Relaxed structures: Fm-3m PbF2(111) on Pnma Bi2S3(100)

6 cells of PbF2(111) on 2 of Bi2S3(100), with [10-1] along [010]; the film is strained by +2.5% and −4.3% in the plane and +1.2% along its normal. The learned potential PET-MAD placed the film on the substrate, for up to three pairs of terminations. DFT then relaxed up to 6 Å on each side of the interface, with the rest of the substrate held and the rest of the film rigid, and the same atoms of each slab alone.

The interface (32 Bi, 72 F, 36 Pb and 48 S atoms), relaxed in r2SCAN+rVV10:
188
Lattice="3.9862 0 0 0 22.2035 0 0 0 56" pbc="T T F"
S 0.989 2.112 6.688
S 0.989 13.214 6.688
Bi 2.981 0.486 7.446
Bi 2.981 11.587 7.446
S 2.98 5.05 7.645
S 2.98 16.152 7.645
S 0.99 9.658 8.666
S 0.99 20.76 8.666
Bi 0.987 3.841 8.859
Bi 0.987 14.943 8.859
Bi 2.984 7.551 9.434
Bi 2.984 18.653 9.434
S 2.982 1.465 9.79
S 2.982 12.567 9.79
S 0.989 6.193 10.615
S 0.989 17.295 10.615
Bi 0.99 10.809 11.02
Bi 0.99 21.911 11.02
S 2.984 9.006 11.665
S 2.984 20.107 11.665
S 0.997 3.408 12.479
S 0.997 14.509 12.479
Bi 2.99 5.189 13.092
Bi 2.99 16.29 13.092
S 2.99 0.631 13.529
S 2.99 11.733 13.529
S 0.997 6.979 14.361
S 0.997 18.081 14.361
Bi 0.997 1.936 14.752
Bi 0.997 13.037 14.752
Bi 2.99 9.166 15.083
Bi 2.99 20.268 15.083
S 2.99 4.123 15.474
S 2.99 15.225 15.474
S 0.997 10.471 16.306
S 0.997 21.572 16.306
Bi 0.997 5.913 16.743
Bi 0.997 17.015 16.743
S 2.99 7.694 17.356
S 2.99 18.796 17.356
S 0.997 2.143 18.169
S 0.997 13.245 18.169
Bi 2.99 0.362 18.782
Bi 2.99 11.464 18.782
S 2.99 4.92 19.219
S 2.99 16.021 19.219
S 0.997 9.674 20.05
S 0.997 20.775 20.05
Bi 0.997 3.615 20.441
Bi 0.997 14.717 20.441
Bi 2.99 7.487 20.773
Bi 2.99 18.588 20.773
S 2.99 1.428 21.164
S 2.99 12.53 21.164
S 0.997 6.182 21.996
S 0.997 17.284 21.996
Bi 0.997 10.739 22.432
Bi 0.997 21.841 22.432
S 2.99 8.958 23.046
S 2.99 20.06 23.046
S 1.01 3.49 23.872
S 1.045 14.565 23.854
Bi 3.016 5.339 24.505
Bi 3.044 16.416 24.479
S 3.004 0.655 24.913
S 3.03 11.734 24.929
S 1.022 7.054 25.729
S 1.031 18.165 25.65
Bi 1.037 2.017 26.067
Bi 1.014 13.108 26.061
Bi 3.039 20.456 26.624
Bi 2.993 9.366 26.707
S 2.985 4.142 26.868
S 3.051 15.226 26.852
S 0.99 10.612 27.943
S 1.054 21.686 27.873
Bi 0.936 17.05 28.025
Bi 1.162 5.928 28.089
S 2.989 7.687 28.826
S 3.049 18.78 28.762
F 2.209 4.978 30.213
F 0.238 16.139 30.259
F 0.197 1.519 30.607
F 2.257 12.605 30.607
Pb 2.232 10.165 31.322
Pb 0.211 21.269 31.343
Pb 2.206 2.704 31.357
Pb 0.247 13.79 31.361
Pb 0.182 6.401 31.497
Pb 2.253 17.498 31.503
F 0.26 8.843 31.689
F 2.189 19.956 31.712
F 0.264 11.484 32.245
F 2.185 0.388 32.255
F 0.198 4.01 32.319
F 2.253 15.086 32.32
F 2.212 7.21 32.398
F 0.226 18.344 32.396
F 2.236 10.09 33.736
F 0.221 21.201 33.744
F 2.209 2.646 33.866
F 0.243 13.74 33.86
F 0.224 6.327 33.973
F 2.231 17.419 33.993
Pb 2.217 0.22 34.755
Pb 0.221 3.912 34.803
Pb 2.218 7.614 34.819
Pb 0.238 11.321 34.75
Pb 2.231 15.015 34.805
Pb 0.234 18.719 34.819
F 0.23 1.498 35.673
F 2.223 5.198 35.673
F 0.23 8.899 35.673
F 2.223 12.599 35.673
F 0.23 16.3 35.673
F 2.223 20 35.673
F 2.223 0.196 37.363
F 0.23 3.897 37.363
F 2.223 7.597 37.363
F 0.23 11.298 37.363
F 2.223 14.998 37.363
F 0.23 18.699 37.363
Pb 0.231 1.461 38.243
Pb 2.224 5.162 38.243
Pb 0.231 8.863 38.243
Pb 2.224 12.563 38.243
Pb 0.231 16.264 38.243
Pb 2.224 19.964 38.243
F 2.223 2.731 39.118
F 0.23 6.432 39.118
F 2.223 10.132 39.118
F 0.23 13.833 39.118
F 2.223 17.534 39.118
F 0.23 21.234 39.118
F 0.23 1.43 40.808
F 2.223 5.13 40.808
F 0.23 8.831 40.808
F 2.223 12.531 40.808
F 0.23 16.232 40.808
F 2.223 19.933 40.808
Pb 2.224 2.695 41.688
Pb 0.231 6.396 41.688
Pb 2.224 10.096 41.688
Pb 0.231 13.797 41.688
Pb 2.224 17.497 41.688
Pb 0.231 21.198 41.688
F 2.223 0.264 42.563
F 0.23 3.965 42.563
F 2.223 7.665 42.563
F 0.23 11.366 42.563
F 2.223 15.066 42.563
F 0.23 18.767 42.563
F 2.223 2.663 44.253
F 0.23 6.364 44.253
F 2.223 10.064 44.253
F 0.23 13.765 44.253
F 2.223 17.465 44.253
F 0.23 21.166 44.253
Pb 2.221 0.233 45.15
Pb 0.228 3.934 45.15
Pb 2.221 7.634 45.15
Pb 0.228 11.335 45.15
Pb 2.221 15.036 45.15
Pb 0.228 18.736 45.15
F 0.229 1.506 46.092
F 2.222 5.206 46.092
F 0.229 8.907 46.092
F 2.222 12.608 46.092
F 0.229 16.308 46.092
F 2.222 20.009 46.092
F 2.225 0.184 47.623
F 0.232 3.885 47.623
F 2.225 7.585 47.623
F 0.232 11.286 47.623
F 2.225 14.987 47.623
F 0.232 18.687 47.623
Pb 0.228 1.45 48.575
Pb 2.221 5.15 48.575
Pb 0.228 8.851 48.575
Pb 2.221 12.552 48.575
Pb 0.228 16.252 48.575
Pb 2.221 19.953 48.575
F 2.226 2.704 49.286
F 0.233 6.405 49.286
F 2.226 10.105 49.286
F 0.233 13.806 49.286
F 2.226 17.507 49.286
F 0.233 21.207 49.286

The strained slab of Fm-3m PbF2(111) alone (72 F and 36 Pb atoms), relaxed in r2SCAN+rVV10:
108
Lattice="3.9862 0 0 0 22.2035 0 0 0 32" pbc="T T F"
F 0.226 1.449 6.709
F 2.227 5.149 6.715
F 0.23 8.846 6.728
F 2.216 12.551 6.709
F 0.226 16.244 6.724
F 2.217 19.943 6.719
Pb 2.219 2.696 7.423
Pb 0.232 6.4 7.425
Pb 2.223 10.099 7.427
Pb 0.225 13.795 7.426
Pb 2.22 17.499 7.427
Pb 0.225 21.201 7.419
F 2.222 0.273 8.361
F 0.229 3.977 8.361
F 2.224 7.677 8.361
F 0.233 11.376 8.365
F 2.224 15.074 8.357
F 0.23 18.779 8.362
F 2.222 2.645 9.878
F 0.239 6.343 9.877
F 2.232 10.045 9.882
F 0.225 13.744 9.878
F 2.224 17.447 9.882
F 0.225 21.141 9.875
Pb 2.221 0.222 10.824
Pb 0.23 3.923 10.828
Pb 2.228 7.624 10.826
Pb 0.235 11.323 10.829
Pb 2.221 15.025 10.826
Pb 0.231 18.726 10.828
F 0.231 1.492 11.711
F 2.224 5.193 11.711
F 0.231 8.894 11.711
F 2.224 12.594 11.711
F 0.231 16.295 11.711
F 2.224 19.995 11.711
F 2.225 0.191 13.401
F 0.232 3.891 13.401
F 2.225 7.592 13.401
F 0.232 11.293 13.401
F 2.225 14.993 13.401
F 0.232 18.694 13.401
Pb 0.233 1.456 14.281
Pb 2.226 5.157 14.281
Pb 0.233 8.857 14.281
Pb 2.226 12.558 14.281
Pb 0.233 16.259 14.281
Pb 2.226 19.959 14.281
F 2.224 2.726 15.156
F 0.231 6.426 15.156
F 2.224 10.127 15.156
F 0.231 13.828 15.156
F 2.224 17.528 15.156
F 0.231 21.229 15.156
F 0.232 1.425 16.846
F 2.225 5.125 16.846
F 0.232 8.826 16.846
F 2.225 12.526 16.846
F 0.232 16.227 16.846
F 2.225 19.927 16.846
Pb 2.226 2.69 17.726
Pb 0.233 6.39 17.726
Pb 2.226 10.091 17.726
Pb 0.233 13.791 17.726
Pb 2.226 17.492 17.726
Pb 0.233 21.193 17.726
F 2.224 0.259 18.601
F 0.231 3.959 18.601
F 2.224 7.66 18.601
F 0.231 11.361 18.601
F 2.224 15.061 18.601
F 0.231 18.762 18.601
F 2.225 2.658 20.291
F 0.232 6.359 20.291
F 2.225 10.059 20.291
F 0.232 13.76 20.291
F 2.225 17.46 20.291
F 0.232 21.161 20.291
Pb 2.222 0.228 21.188
Pb 0.229 3.929 21.188
Pb 2.222 7.629 21.188
Pb 0.229 11.33 21.188
Pb 2.222 15.03 21.188
Pb 0.229 18.731 21.188
F 0.231 1.501 22.13
F 2.224 5.201 22.13
F 0.231 8.902 22.13
F 2.224 12.602 22.13
F 0.231 16.303 22.13
F 2.224 20.003 22.13
F 2.227 0.179 23.66
F 0.234 3.88 23.66
F 2.227 7.58 23.66
F 0.234 11.281 23.66
F 2.227 14.982 23.66
F 0.234 18.682 23.66
Pb 0.23 1.445 24.613
Pb 2.223 5.145 24.613
Pb 0.23 8.846 24.613
Pb 2.223 12.546 24.613
Pb 0.23 16.247 24.613
Pb 2.223 19.948 24.613
F 2.228 2.699 25.324
F 0.235 6.4 25.324
F 2.228 10.1 25.324
F 0.235 13.801 25.324
F 2.228 17.502 25.324
F 0.235 21.202 25.324
